Relaxed structures: amorphous SiO2/HfO2 with an oxide layer of 50% B and 50% Ba

Each slab has the added oxide between SiO2 below and HfO2 above. Learned potentials melted, quenched and relaxed it. DFT then relaxed only its middle, for up to 12 steps.

A slab (B4Ba4Hf24O106Si24), relaxed in r2SCAN:
162
Lattice="10.5 0 0 0 10.5 0 0 0 29" pbc="T T F"
O 6.786 10.088 5.149
O 4.285 0.281 5.342
O 1.712 0.873 5.277
O 9.535 0.22 5.354
O 4.627 8.132 5.408
O 7.779 2.079 5.708
O 3.583 2.873 5.701
O 4.343 5.45 5.656
O 2.183 6.984 5.723
Si 5.308 9.598 5.759
Si 8.001 0.454 5.887
Si 3.167 1.306 5.91
O 9.868 6.897 6.033
Si 0.483 0.132 6.089
Si 3.774 6.914 6.12
O 8.024 4.979 6.3
O 0.832 9.074 6.362
Si 4.42 4.039 6.484
Si 0.841 7.464 6.511
Si 7.532 3.424 6.632
O 5.934 3.531 6.69
Si 8.569 6.41 6.922
O 7.524 7.674 7.164
O 5.565 9.463 7.356
O 7.997 10.326 7.416
O 0.487 0.898 7.535
O 3.092 1.121 7.515
O 3.866 6.94 7.764
Si 7.041 9.083 7.918
O 8.294 2.97 7.983
O 3.903 4.361 7.998
O 1.005 6.893 8.035
O 9.058 6.115 8.433
Si 1.804 0.98 8.48
O 0.418 4.494 8.793
Si 3.947 5.738 8.871
Si 0.056 6.052 8.996
O 1.846 2.366 9.261
O 6.899 8.883 9.495
O 2.167 10.29 9.512
Si 8.385 2.806 9.616
Si 0.757 3.345 9.833
O 5.289 5.857 9.797
O 2.731 5.637 9.953
O 4.244 9.307 10.006
O 9.916 2.421 10.075
B 3.437 10.404 10.064
O 7.463 1.593 10.176
O 0.105 6.645 10.468
O 3.884 1.09 10.583
O 8.085 4.097 10.562
Si 5.726 9.044 10.61
O 1.228 3.922 11.251
Si 5.388 6.203 11.399
O 3.635 3.618 11.502
Si 2.693 5 11.496
Si 6.88 1.138 11.626
O 5.669 7.775 11.561
O 6.137 10.239 11.564
Si 4.119 2.128 11.821
O 5.749 2.195 12.12
Si 8.002 4.686 12.101
O 6.661 5.55 12.123
Si 0.154 6.447 12.062
O 4.005 5.907 12.175
O 9.402 5.467 12.43
O 1.62 5.882 12.518
O 8.106 0.855 12.668
O 10.427 7.89 12.731
Ba 10.442 2.345 12.907
O 1.051 10.457 12.854
O 3.355 1.571 13.102
O 7.944 3.586 13.275
Si 0.36 9.168 13.61
Si 8.214 0.202 14.217
Hf 2.603 0.142 14.306
O 9.53 9.794 14.279
O 1.496 8.863 14.707
O 6.973 9.833 14.667
O 4.085 9.534 14.769
O 5.142 4.099 14.91
Ba 3.5 6.832 14.92
Hf 6.841 3.06 14.998
O 8.46 1.547 15.089
O 2.265 1.594 15.58
O 5.468 1.59 15.574
O 2.446 4.509 15.846
Hf 3.859 2.957 15.946
Hf 5.581 9.978 16.039
O 7.669 3.84 16.536
O 5.428 7.919 16.483
Ba 0.03 2.239 16.764
B 2.138 4.934 17.14
O 2.551 6.192 17.528
B 5.787 7.339 17.657
O 9.818 8.546 17.734
O 4.314 3.319 17.756
O 9.642 5.818 17.82
O 6.328 10.36 17.807
O 1.472 4.036 17.932
O 0.728 10.479 17.915
O 7.087 6.955 17.997
O 3.629 0.118 18.095
B 0.442 9.149 18.07
Hf 8.084 4.76 18.294
O 4.898 7.178 18.709
O 9.322 3.242 18.931
Ba 8.476 0.122 19
O 1.258 8.482 19.024
Hf 10.026 7.063 19.315
Hf 2.21 0.186 19.431
O 6.365 4.858 19.435
Hf 2.908 6.918 19.401
Hf 5.174 0.137 19.51
Hf 5 3.454 19.624
O 1.111 1.909 19.709
O 6.254 1.858 19.66
Hf 0.577 3.786 19.744
O 1.105 5.849 19.878
Hf 6.701 7.197 20.032
O 6.283 9.066 20.104
O 3.678 1.639 20.174
O 3.66 5.219 20.169
O 8.633 5.719 20.159
O 8.692 8.403 20.16
O 3.419 8.994 20.184
O 4.955 0.101 21.778
O 10.205 0.098 21.777
O 4.955 3.604 21.779
O 10.207 3.6 21.776
O 4.956 7.103 21.778
O 10.205 7.099 21.776
O 2.428 0.102 21.974
O 7.676 0.1 21.972
O 2.427 3.6 21.975
O 7.678 3.599 21.973
O 2.428 7.102 21.973
O 7.676 7.099 21.971
Hf 8.79 1.85 22.258
Hf 3.54 1.851 22.262
Hf 8.791 5.35 22.259
Hf 3.54 5.353 22.262
Hf 3.542 8.852 22.261
Hf 8.79 8.85 22.259
Hf 0.954 0.099 23.363
Hf 6.204 0.099 23.363
Hf 0.953 3.599 23.362
Hf 6.205 3.6 23.364
Hf 0.953 7.099 23.362
Hf 6.204 7.099 23.362
O 4.906 1.853 23.736
O 10.156 1.852 23.734
O 4.906 5.356 23.738
O 10.156 5.351 23.735
O 4.907 8.852 23.737
O 10.156 8.85 23.734
O 2.098 1.849 23.786
O 7.349 1.849 23.785
O 2.097 5.35 23.784
O 7.349 5.349 23.784
O 2.098 8.85 23.786
O 7.349 8.849 23.782

A slab (B4Ba4Hf24O106Si24), relaxed in r2SCAN:
162
Lattice="10.5 0 0 0 10.5 0 0 0 29" pbc="T T F"
O 10.209 9.089 5.236
O 7.659 10.104 5.226
O 9.969 1.146 5.324
O 5.818 1.536 5.341
O 5.078 9.391 5.301
O 4.571 6.675 5.417
O 2.568 8.235 5.436
O 1.618 2.688 5.587
Si 6.171 0 5.802
O 4.926 4.071 5.788
O 2.42 5.132 5.828
Si 9.177 10.267 5.756
Si 4.148 8.184 5.891
O 7.561 3.459 5.976
Si 1.2 8.951 5.95
O 1.77 10.483 5.962
Si 0.911 1.338 6.093
Si 6.017 2.934 6.18
Si 4.015 5.354 6.205
Si 1.333 4.062 6.421
O 10.188 4.301 6.428
Si 8.727 3.839 7.065
O 0.701 8.116 7.254
O 6.209 0.022 7.432
O 9.097 10.41 7.396
O 4.386 8.223 7.513
O 0.667 1.459 7.692
O 5.759 2.565 7.751
O 4.184 5.686 7.814
O 1.819 3.884 7.943
O 8.077 5.046 7.926
O 8.884 2.545 8.038
Si 9.695 1.157 8.282
Si 5.887 1.155 8.542
Si 4.749 7.035 8.573
O 1.728 6.365 8.84
O 6.361 6.863 8.784
Si 0.97 7.788 8.789
Si 7.237 5.543 9.246
O 4.534 0.735 9.328
Si 1.636 4.804 9.264
O 2.064 8.905 9.275
O 7.027 1.297 9.684
O 9.819 0.652 9.805
O 10.251 7.884 9.817
O 6.161 4.588 10.024
O 0.189 4.748 9.987
O 4.108 7.422 10.03
O 2.787 4.33 10.263
O 8.359 5.8 10.387
Si 2.952 8.448 10.547
Si 4.191 0.651 10.916
Si 9.687 5.292 11.156
Si 6.95 1.398 11.313
O 3.189 1.848 11.258
O 3.55 9.723 11.302
Si 9.766 0.462 11.414
Si 0.207 7.989 11.394
Si 3.07 3.435 11.583
O 1.835 7.821 11.582
Si 6.062 4.315 11.66
O 5.581 0.652 11.758
O 8.215 0.581 11.894
O 6.906 2.899 11.867
O 10.22 9.45 11.888
O 10.083 6.645 12.038
O 0.184 1.594 12.066
O 4.512 3.943 12.101
O 9.667 4.07 12.197
O 1.801 3.612 12.568
O 6.635 5.395 12.642
Si 0.282 3.036 12.849
Ba 6.963 7.941 13.333
O 4.713 7.755 14.235
O 10.45 2.882 14.366
O 4 1.48 14.606
Ba 2.357 8.491 14.931
Ba 6.503 3.826 15.032
O 8.505 9.579 14.976
O 10.337 8.103 15.114
B 9.879 9.377 15.133
O 5.976 0.298 15.304
B 5.034 6.967 15.316
B 4.644 0.496 15.396
O 0.179 10.493 15.371
B 3.435 2.433 15.461
O 6.321 6.494 15.467
O 8.398 2.12 15.935
O 2.136 2.517 15.854
Hf 0.073 1.927 16.139
O 4.276 3.228 16.186
O 3.996 6.673 16.223
O 3.827 10.294 16.254
Hf 7.631 0.18 16.455
Ba 8.677 6.773 16.815
O 10.149 3.667 17.373
O 7.312 8.931 17.536
O 7.311 4.571 17.684
O 1.92 4.91 17.743
O 9.401 1.011 17.789
O 1.512 1.216 17.838
O 6.728 1.474 17.775
O 2.238 8.317 17.836
Hf 2.948 3.128 17.884
Hf 8.344 2.834 18.103
Hf 3.325 6.376 18.107
Hf 3.114 10.252 18.177
O 4.33 4.496 18.602
O 4.016 1.583 18.678
O 10.252 6.466 18.913
O 5.102 6.872 18.87
O 4.836 9.728 19.058
Hf 0.473 4.544 19.222
Hf 6.156 5.013 19.285
Hf 6.43 8.402 19.263
Hf 0.23 0.951 19.413
Hf 0.801 8.116 19.395
O 10.028 9.6 19.353
Hf 5.815 1.107 19.462
O 9.713 2.893 19.68
O 1.938 3.167 19.739
O 6.933 3.034 19.793
O 7.384 6.608 19.809
O 2.225 6.591 19.872
O 1.983 10.084 19.862
O 7.211 10.176 19.929
O 0.815 1.306 21.479
O 6.066 1.308 21.483
O 0.82 4.809 21.482
O 6.069 4.807 21.483
O 0.818 8.311 21.482
O 6.069 8.31 21.484
O 3.344 1.308 21.681
O 8.594 1.307 21.679
O 3.347 4.806 21.68
O 8.597 4.807 21.677
O 3.346 8.308 21.68
O 8.595 8.308 21.686
Hf 2.233 3.057 21.966
Hf 7.482 3.057 21.966
Hf 2.235 6.557 21.966
Hf 7.484 6.557 21.968
Hf 2.233 10.057 21.965
Hf 7.483 10.057 21.969
Hf 4.818 1.307 23.07
Hf 10.07 1.306 23.067
Hf 4.821 4.806 23.069
Hf 10.069 4.806 23.067
Hf 4.82 8.307 23.069
Hf 10.073 8.306 23.07
O 0.865 3.057 23.437
O 6.116 3.056 23.439
O 0.867 6.559 23.438
O 6.117 6.555 23.44
O 0.868 10.058 23.439
O 6.117 10.059 23.441
O 3.674 3.058 23.495
O 8.925 3.057 23.49
O 3.676 6.558 23.491
O 8.926 6.554 23.494
O 3.675 10.058 23.492
O 8.927 10.059 23.494

A slab (B4Ba4Hf24O106Si24), relaxed in r2SCAN:
162
Lattice="10.5 0 0 0 10.5 0 0 0 30" pbc="T T F"
O 7.376 3.233 5.381
O 6.539 0.26 5.789
Si 7.037 1.801 6.166
O 9.09 5.178 6.281
O 6.461 5.6 6.335
Si 7.638 4.477 6.422
O 8.537 1.467 6.694
O 4.227 7.091 6.795
O 10.352 9.984 6.75
O 5.668 2.308 6.906
O 6.605 8.215 6.853
O 0.634 2.072 6.974
O 10.481 7.232 7.009
Si 6.073 9.755 7.005
O 4.453 9.65 7.142
Si 5.798 6.813 7.164
Si 9.944 0.983 7.28
O 2.06 8.692 7.276
O 3.15 3.108 7.371
O 0.946 4.693 7.383
Si 10.15 5.696 7.406
Si 0.469 8.68 7.526
Si 3.575 8.362 7.612
Si 1.544 3.213 7.712
O 7.687 3.846 7.92
Si 4.573 2.698 8.032
O 6.627 10.364 8.421
O 5.784 6.479 8.771
O 9.738 0.863 8.881
O 5.279 3.87 8.946
O 9.519 5.755 8.9
O 4.537 1.378 8.988
O 0.088 8.867 9.108
O 3.736 7.984 9.201
O 1.504 2.949 9.3
Si 6.876 3.673 9.304
Si 5.978 0.838 9.553
Si 4.404 6.576 9.713
O 6.951 2.126 9.809
O 3.297 5.359 9.805
Si 10.028 10.215 10.006
Si 2.605 3.856 10.349
Si 8.684 5.712 10.29
O 7.534 4.574 10.41
O 7.831 7.02 10.678
O 8.641 9.971 10.822
O 5.941 0.009 10.92
O 0.61 0.238 11.132
O 3.68 2.985 11.084
O 5.115 6.999 11.116
O 1.484 4.33 11.393
O 9.569 5.371 11.583
Si 6.603 7.244 11.714
Si 7.342 10.171 11.826
B 1.103 0.835 12.271
Si 0.453 5.038 12.304
O 6.982 8.661 12.349
O 0.966 6.508 12.742
O 2.351 0.421 12.774
Ba 4.966 1.848 12.889
O 7.299 0.753 12.954
O 0.469 1.792 13.008
O 6.416 6.197 13.024
O 3.519 6.096 13.412
O 2.337 8.486 13.589
O 0.135 4.231 13.675
Si 2.152 6.922 13.746
Si 5.028 6.519 13.87
O 4.996 8.111 13.966
Si 2.505 10.001 14.119
Si 0.378 2.727 14.375
O 4.111 10.158 14.575
Ba 9.12 6.112 14.904
B 4.998 9.117 14.865
O 1.794 2.955 15.239
O 1.478 6.576 15.182
O 5.188 5.85 15.31
O 9.741 2.373 15.384
O 1.587 10.334 15.357
O 6.406 3.947 15.934
O 8.538 8.385 15.888
B 6.171 5.271 16.049
O 5.678 9.064 16.025
O 3.921 1.849 16.237
Si 2.625 2.809 16.631
B 1.428 6.551 16.56
Ba 9.941 0.315 16.849
O 6.94 6.086 16.86
O 3.467 4.121 17.119
O 0.184 6.264 17.071
Hf 7.191 8.23 17.126
Hf 5.519 2.633 17.155
O 2.531 6.775 17.305
O 6.914 1.301 17.405
Ba 3.261 10.04 17.431
O 1.868 2.239 17.983
O 1.206 9.268 18.5
O 8.079 9.538 18.515
O 5.603 4.037 18.64
Hf 3.341 5.528 18.634
O 8.391 7.019 18.646
O 5.373 9.163 18.725
O 8.546 4.383 18.827
O 5.078 6.552 18.792
O 1.396 4.758 18.855
Hf 10.101 5.723 18.938
O 4.797 1.538 19.012
Hf 6.524 0.279 19.124
Hf 6.868 5.681 19.169
O 10.22 1.968 19.754
Hf 1.382 3.095 19.913
O 2.986 7.028 20.081
O 10.381 7.139 20.24
Hf 1.465 8.563 20.236
O 7.032 1.86 20.328
Hf 5.244 2.991 20.329
Hf 8.689 3.022 20.336
Hf 4.835 8.052 20.305
Hf 8.567 8.427 20.279
O 3.366 3.919 20.395
O 6.783 7.137 20.568
O 10.316 4.345 20.744
O 3.327 9.508 20.747
O 6.793 4.382 20.81
O 10.193 9.593 20.822
O 6.909 9.686 20.829
O 1.559 3.154 22.418
O 5.053 3.155 22.417
O 8.556 3.159 22.412
O 1.554 8.405 22.415
O 5.062 8.406 22.413
O 8.552 8.407 22.415
O 1.555 0.43 22.615
O 5.059 0.43 22.608
O 8.556 0.435 22.599
O 1.558 5.68 22.61
O 5.056 5.682 22.606
O 8.556 5.683 22.608
Hf 3.307 4.565 22.902
Hf 6.805 4.567 22.898
Hf 10.306 4.569 22.898
Hf 3.305 9.818 22.898
Hf 6.808 9.815 22.897
Hf 10.303 9.817 22.899
Hf 1.556 1.903 24.002
Hf 5.058 1.9 24
Hf 8.556 1.901 23.994
Hf 1.556 7.151 23.998
Hf 5.057 7.151 23.998
Hf 8.555 7.152 23.999
O 3.308 0.752 24.425
O 6.811 0.75 24.422
O 10.301 0.753 24.425
O 3.305 3.193 24.376
O 6.804 3.192 24.368
O 10.304 3.195 24.369
O 3.308 6.004 24.426
O 6.805 6.001 24.425
O 10.306 6.003 24.424
O 3.306 8.444 24.367
O 6.805 8.444 24.373
O 10.301 8.445 24.37

A slab (B4Ba4Hf24O106Si24), relaxed in r2SCAN:
162
Lattice="10.5 0 0 0 10.5 0 0 0 29" pbc="T T F"
O 6.931 1.698 5.091
O 6.355 4.455 5.321
O 7.755 9.486 5.315
O 8.863 3.273 5.44
O 6.727 7.056 5.59
Si 7.271 3.165 5.735
O 9.401 7.14 5.678
Si 6.895 0.259 5.893
O 0.881 2.665 5.928
O 5.298 10.439 5.895
O 4.234 6.1 6.005
Si 8.002 7.991 5.977
Si 5.842 5.8 6.136
O 1.516 6.285 6.144
O 3.029 1.208 6.513
O 3.01 3.944 6.535
Si 10.006 3.238 6.577
Si 2.876 5.554 6.729
Si 10.464 6.344 6.684
Si 2.219 2.569 6.847
O 10.113 4.796 7.023
Si 4.367 0.51 7.098
O 7.133 3.147 7.348
O 7.339 0.576 7.451
O 8.03 8.326 7.561
O 6.109 5.636 7.723
O 9.803 2.257 7.896
O 5.075 1.674 8.001
O 10.271 7.116 8.108
O 4.183 9.731 8.06
Si 6.678 1.872 8.218
O 2.779 5.827 8.328
O 1.797 2.549 8.427
Si 8.895 7.682 8.766
Si 0.383 2.157 9.135
Si 6.285 6.361 9.156
O 5.389 7.702 9.184
O 7.879 6.594 9.43
Si 4.813 9.196 9.465
O 7.061 2.252 9.712
Si 2.539 5.549 9.869
O 9.308 8.754 9.88
O 0.636 0.793 10.011
O 6.171 10.001 9.979
O 10.385 3.254 10.202
O 5.812 5.342 10.308
O 0.978 5.644 10.322
O 3.387 4.243 10.432
O 3.227 6.784 10.634
O 3.715 9.397 10.626
Si 7.049 2.518 11.3
Si 4.785 4.546 11.26
Si 9.246 8.649 11.501
Si 0.757 0.501 11.632
Si 6.596 10.146 11.553
O 5.63 3.23 11.748
Si 9.949 3.212 11.763
O 8.328 3.345 11.812
Si 0.422 5.991 11.823
O 9.757 7.135 11.894
O 7.696 8.983 11.924
O 7.289 1.059 11.956
O 10.295 9.755 12.047
O 2.237 0.13 12.232
Si 3.232 6.692 12.249
Si 3.665 9.711 12.292
O 0.142 1.853 12.361
O 5.205 10.332 12.357
O 10.411 4.594 12.491
O 4.336 5.483 12.546
O 1.693 6.444 12.721
O 3.702 8.109 12.763
O 3.553 9.874 14.278
O 5.724 9.02 14.678
Ba 5.547 1.246 14.903
O 2.438 4.476 14.923
B 4.318 8.884 14.948
O 8.046 9.303 15.057
B 6.893 8.511 15.209
Ba 1.406 0.187 15.46
B 2.202 3.273 15.5
Ba 5.054 5.261 15.507
Ba 0.144 5.347 15.55
O 0.877 2.798 15.725
O 6.923 3.101 15.742
O 3.312 2.451 15.836
O 3.844 7.925 15.762
O 10.238 8.469 15.815
O 7.007 7.345 15.855
B 9.012 8.991 16.037
O 8.661 9.24 17.356
O 9.124 4.008 17.467
O 5.439 1.359 17.575
O 8.951 1.46 17.606
Hf 7.235 2.8 17.631
O 5.252 3.888 17.645
O 1.768 6.615 17.597
O 1.914 9.147 17.595
O 5.417 9.099 17.637
O 1.95 3.887 17.744
O 8.981 6.725 17.73
O 1.856 1.315 17.769
O 5.328 6.563 17.761
Hf 3.655 7.971 17.915
Hf 0.201 2.717 17.967
Hf 3.642 2.676 18.012
Hf 7.049 7.839 17.989
Hf 0.199 7.938 17.974
Hf 5.451 0.052 19.154
Hf 8.817 0.166 19.171
O 7.21 4.194 19.186
Hf 5.377 5.205 19.244
Hf 1.918 5.305 19.224
Hf 8.949 5.289 19.173
Hf 1.897 10.496 19.241
O 0.044 9.444 19.294
O 3.665 9.417 19.384
O 7.201 9.38 19.386
O 3.641 4.138 19.541
O 0.154 4.157 19.464
O 3.68 1.412 19.617
O 7.155 1.439 19.585
O 0.109 1.456 19.643
O 3.564 6.71 19.594
O 7.143 6.662 19.642
O 0.193 6.717 19.658
O 1.894 0.304 21.308
O 5.397 0.305 21.308
O 8.892 0.298 21.305
O 8.898 5.548 21.304
O 1.889 5.553 21.306
O 5.395 5.555 21.303
O 1.895 2.829 21.497
O 5.394 2.831 21.494
O 8.894 2.824 21.5
O 1.895 8.079 21.497
O 5.394 8.081 21.495
O 8.896 8.076 21.497
Hf 0.145 1.711 21.789
Hf 3.644 1.714 21.789
Hf 7.143 1.711 21.79
Hf 0.144 6.959 21.79
Hf 3.643 6.965 21.787
Hf 7.143 6.963 21.785
Hf 1.894 4.297 22.888
Hf 5.394 4.298 22.885
Hf 8.894 4.296 22.888
Hf 1.895 9.546 22.89
Hf 5.395 9.547 22.888
Hf 8.894 9.545 22.888
O 0.142 0.336 23.26
O 3.645 0.339 23.26
O 7.145 0.338 23.264
O 0.146 3.146 23.315
O 3.645 3.148 23.314
O 7.141 3.148 23.315
O 0.142 5.587 23.265
O 3.643 5.589 23.256
O 7.144 5.59 23.256
O 0.145 8.395 23.316
O 3.645 8.397 23.316
O 7.143 8.397 23.311

A slab (B4Ba4Hf24O106Si24), relaxed in r2SCAN:
162
Lattice="10.5 0 0 0 10.5 0 0 0 29" pbc="T T F"
O 0.493 5.216 5.058
O 2.573 7.153 5.246
O 10.473 7.84 5.501
O 10.097 2.412 5.661
Si 1.056 6.641 5.683
O 5.292 7.533 5.765
O 3.752 9.564 5.798
O 7.954 8.522 5.911
Si 0.107 3.94 6.05
O 7.368 5.939 6.126
Si 3.743 7.962 6.098
O 5.491 1.182 6.264
Si 6.806 7.455 6.381
O 10.063 10.273 6.388
O 2.925 1.389 6.537
Si 9.496 8.738 6.453
Si 4.159 0.345 6.69
O 8.011 1.134 6.798
Si 9.605 1.288 6.77
O 1.523 3.655 6.754
O 6.892 3.44 6.918
O 9.396 4.462 6.988
Si 6.64 1.864 7.195
Si 7.82 4.749 7.151
O 1.114 6.364 7.275
Si 2.595 2.684 7.427
O 3.906 3.559 7.747
O 3.295 7.754 7.662
O 6.683 7.696 7.993
O 9.544 8.254 8.014
O 5.128 5.672 8.215
O 4.412 10.347 8.226
O 10.08 1.79 8.264
Si 2.109 6.927 8.407
O 7.615 5.301 8.669
O 6.284 1.548 8.761
O 2.072 2.208 8.864
Si 4.027 4.717 8.868
Si 6.416 6.373 8.877
O 2.72 5.621 9.175
O 1.247 7.875 9.399
Si 5.207 0.546 9.45
Si 0.611 1.986 9.477
Si 10.116 8.008 9.52
O 4.684 4.115 10.219
O 9.613 6.664 10.299
O 5.906 9.908 10.341
O 0.182 3.266 10.352
O 6.112 6.757 10.415
O 9.566 9.221 10.435
O 0.659 0.714 10.461
O 4.439 1.522 10.514
O 8.652 1.194 10.956
Si 9.865 0.09 11.219
O 6.751 2.655 11.241
Si 5.096 2.867 11.151
B 7.444 1.473 11.499
Si 0.583 3.567 11.886
Si 9.501 6.325 11.901
Si 6.559 6.969 11.942
O 2.159 3.861 11.955
Si 5.985 9.851 11.979
O 7.874 6.057 12.219
O 6.923 8.524 12.245
O 10.119 4.827 12.286
O 6.905 0.63 12.437
O 4.624 3.239 12.657
O 4.599 9.852 12.697
O 10.146 10.42 12.793
O 0.22 2.394 12.938
O 10.043 7.366 12.925
O 5.503 6.556 13.082
Si 3.227 3.948 13.21
O 3.409 5.583 13.28
B 4.171 6.687 13.52
Si 0.543 0.951 13.743
O 2.066 0.433 13.829
Ba 7.807 3.741 13.818
O 3.643 7.769 14.114
Hf 3.604 9.765 14.521
O 2.656 3.417 14.56
Ba 1.149 6.109 14.73
Ba 8.221 8.057 14.807
O 10.326 1.159 15.162
O 5.371 10.458 15.325
O 8.639 5.491 15.52
O 0.065 8.254 15.698
O 8.002 2.771 16.032
O 2.849 9.81 16.342
O 7.6 10.311 16.298
B 6.203 0.058 16.384
O 2.841 6.028 16.455
Hf 9.161 1.381 16.8
Ba 2.538 2.29 16.917
B 10.326 8.064 16.973
Hf 8.342 4.532 17.208
O 9.106 8.177 17.607
O 5.828 0.228 17.709
O 0.492 0.338 17.825
O 6.538 4.393 17.812
O 9.715 3.101 17.863
O 0.83 7.629 17.897
O 6.381 7.783 17.961
Hf 2.192 9.48 18.183
O 1.64 4.242 18.265
Hf 2.479 6.098 18.267
Hf 7.481 9.365 18.43
O 8.478 0.758 18.621
O 4.322 2.622 18.722
O 9.276 5.584 18.819
O 3.386 7.974 18.808
O 3.183 0.303 19.139
O 4.148 5.574 19.197
Hf 5.023 0.888 19.509
Hf 0.147 4.072 19.476
Hf 5.52 4.072 19.453
Hf 5.23 7.38 19.516
Hf 10.021 7.445 19.597
Hf 10.152 0.379 19.674
O 8.834 9.084 19.94
O 0.906 9.224 19.984
O 6.072 9.399 19.994
O 0.638 2.188 20.07
O 6.385 2.308 20.14
O 0.997 5.974 20.076
O 6.435 5.873 20.157
O 5.051 0.563 21.722
O 10.302 0.561 21.718
O 5.051 4.067 21.724
O 10.303 4.062 21.714
O 5.051 7.563 21.724
O 10.3 7.561 21.715
O 2.331 0.56 21.921
O 7.581 0.56 21.908
O 2.332 4.059 21.918
O 7.581 4.06 21.909
O 2.331 7.562 21.919
O 7.578 7.558 21.916
Hf 1.218 2.309 22.203
Hf 6.466 2.309 22.199
Hf 1.219 5.81 22.2
Hf 6.464 5.808 22.207
Hf 1.218 9.309 22.203
Hf 6.466 9.31 22.202
Hf 3.805 0.56 23.309
Hf 9.052 0.558 23.3
Hf 3.804 4.06 23.31
Hf 9.054 4.057 23.299
Hf 3.804 7.56 23.311
Hf 9.055 7.556 23.301
O 2.659 2.31 23.735
O 5.101 2.313 23.676
O 7.908 2.307 23.723
O 10.349 2.312 23.674
O 2.658 5.811 23.73
O 5.101 5.811 23.686
O 7.909 5.806 23.729
O 10.35 5.807 23.671
O 2.66 9.31 23.734
O 5.103 9.312 23.68
O 7.909 9.311 23.724
O 10.35 9.306 23.674

A slab (B4Ba4Hf24O106Si24), relaxed in r2SCAN:
162
Lattice="10.5 0 0 0 10.5 0 0 0 29" pbc="T T F"
O 1.396 0.926 5.174
O 4.021 1.155 5.215
O 2.792 8.955 5.22
O 6.609 2.054 5.369
O 0.823 3.657 5.479
Si 2.76 0.124 5.634
O 9.337 1.757 5.621
O 4.731 3.863 5.744
O 4.261 6.503 5.67
Si 0.438 2.083 5.864
Si 5.057 2.26 5.902
O 1.676 6.366 6.068
Si 2.963 7.455 6.051
O 9.622 5.495 6.28
Si 7.914 2.068 6.374
Si 0.707 5.04 6.417
Si 5.08 5.308 6.469
O 6.716 5.609 6.481
O 8.079 3.522 7.078
Si 8.201 5.135 7.05
O 2.84 0.066 7.253
O 0.707 1.94 7.446
O 5.08 1.998 7.514
O 3.342 8.028 7.528
O 7.493 1.018 7.565
O 5.368 9.921 7.828
O 1.086 4.467 7.93
O 4.499 5.243 7.998
Si 3.788 9.513 8.021
Si 6.01 0.874 8.243
O 8.447 5.785 8.507
Si 0.792 3.009 8.649
O 9.626 8.24 9.269
O 9.824 2.999 9.368
Si 4.798 5.061 9.607
Si 8.67 6.957 9.614
O 3.49 9.35 9.593
O 5.984 1.17 9.819
O 1.842 2.593 9.789
O 5.837 3.83 9.88
O 7.31 7.789 9.922
O 9.295 0.46 9.998
O 1.046 9.619 10.148
Si 9.951 9.494 10.277
O 3.394 4.826 10.364
O 5.319 6.366 10.397
O 1.986 7.075 10.405
Si 9.325 1.999 10.549
Si 2.31 8.691 10.49
Si 6.253 2.502 10.721
O 9.176 6.152 10.931
O 7.852 2.46 11.067
Si 6.293 7.431 11.12
Si 2.36 5.707 11.257
Si 1.471 2.883 11.352
O 1.277 4.495 11.575
O 5.45 8.735 11.563
O 0.015 2.17 11.701
O 9.559 9.183 11.81
O 5.329 2.414 12.05
O 2.773 9.021 11.993
O 2.627 2.165 12.232
O 7.172 6.887 12.374
Si 8.691 6.22 12.504
Si 4.265 9.146 12.595
O 2.764 6.251 12.712
Si 4.076 1.795 12.889
O 4.434 0.2 13.025
B 9.804 8.668 13.052
O 9.692 7.326 13.25
O 8.769 5.005 13.491
O 4.346 8.108 13.812
O 4.975 5.444 13.892
Si 3.858 6.521 13.906
O 10.07 9.482 14.108
O 4.026 2.258 14.404
Ba 0.044 1.859 15.069
O 2.935 6.54 15.296
B 9.245 9.433 15.314
Ba 6.859 5.321 15.466
O 8.732 0.139 15.605
B 3.785 2.983 15.615
Ba 0.171 5.875 15.572
Ba 6.379 0.894 15.694
O 2.485 3.156 16.009
O 9.076 8.28 16.002
O 8.859 3.398 16.076
O 4.991 3.265 16.218
B 3.622 6.902 16.457
O 4.89 7.354 16.455
O 2.914 6.835 17.628
O 0.182 1.938 17.761
O 6.988 9.738 17.846
O 7.029 1.939 17.872
O 0.216 4.472 17.892
O 0.12 7.16 17.895
O 7.195 7.189 17.9
O 3.676 1.79 17.963
Hf 8.865 3.17 18.045
O 7.037 4.458 17.991
O 3.582 9.412 18.033
O 0.184 9.675 17.994
O 3.617 4.365 18.147
Hf 1.94 3.089 18.191
Hf 5.478 8.389 18.192
Hf 8.889 8.373 18.178
Hf 5.317 3.138 18.351
Hf 1.755 8.401 18.448
Hf 0.102 0.611 19.436
Hf 3.639 0.469 19.482
Hf 7.114 0.559 19.466
Hf 3.509 5.748 19.54
Hf 0.087 5.752 19.482
Hf 7.122 5.8 19.475
O 5.22 6.901 19.492
O 8.868 1.678 19.569
O 1.866 1.667 19.672
O 8.884 6.946 19.689
O 5.372 1.656 19.791
O 8.872 4.425 19.845
O 8.803 9.649 19.847
O 1.813 4.385 19.925
O 1.824 6.97 19.863
O 5.389 9.623 19.917
O 5.372 4.434 19.982
O 1.855 9.684 19.988
O 0.096 0.3 21.604
O 3.606 0.3 21.606
O 7.095 0.301 21.607
O 3.604 5.549 21.605
O 0.1 5.551 21.604
O 7.098 5.551 21.605
O 0.1 3.02 21.793
O 3.602 3.019 21.795
O 7.104 3.021 21.797
O 0.096 8.272 21.808
O 3.599 8.271 21.805
O 7.094 8.27 21.806
Hf 1.851 4.134 22.082
Hf 5.352 4.137 22.082
Hf 8.851 4.135 22.084
Hf 1.847 9.382 22.089
Hf 5.347 9.387 22.094
Hf 8.844 9.384 22.091
Hf 0.098 1.548 23.188
Hf 3.6 1.548 23.189
Hf 7.1 1.549 23.191
Hf 0.096 6.794 23.194
Hf 3.598 6.795 23.194
Hf 7.094 6.795 23.195
O 1.848 0.248 23.561
O 8.845 0.249 23.563
O 5.348 0.252 23.57
O 1.849 2.69 23.607
O 5.35 2.695 23.608
O 8.852 2.693 23.613
O 1.847 5.495 23.56
O 5.349 5.497 23.564
O 8.848 5.497 23.562
O 1.847 7.938 23.616
O 5.345 7.942 23.623
O 8.844 7.939 23.618
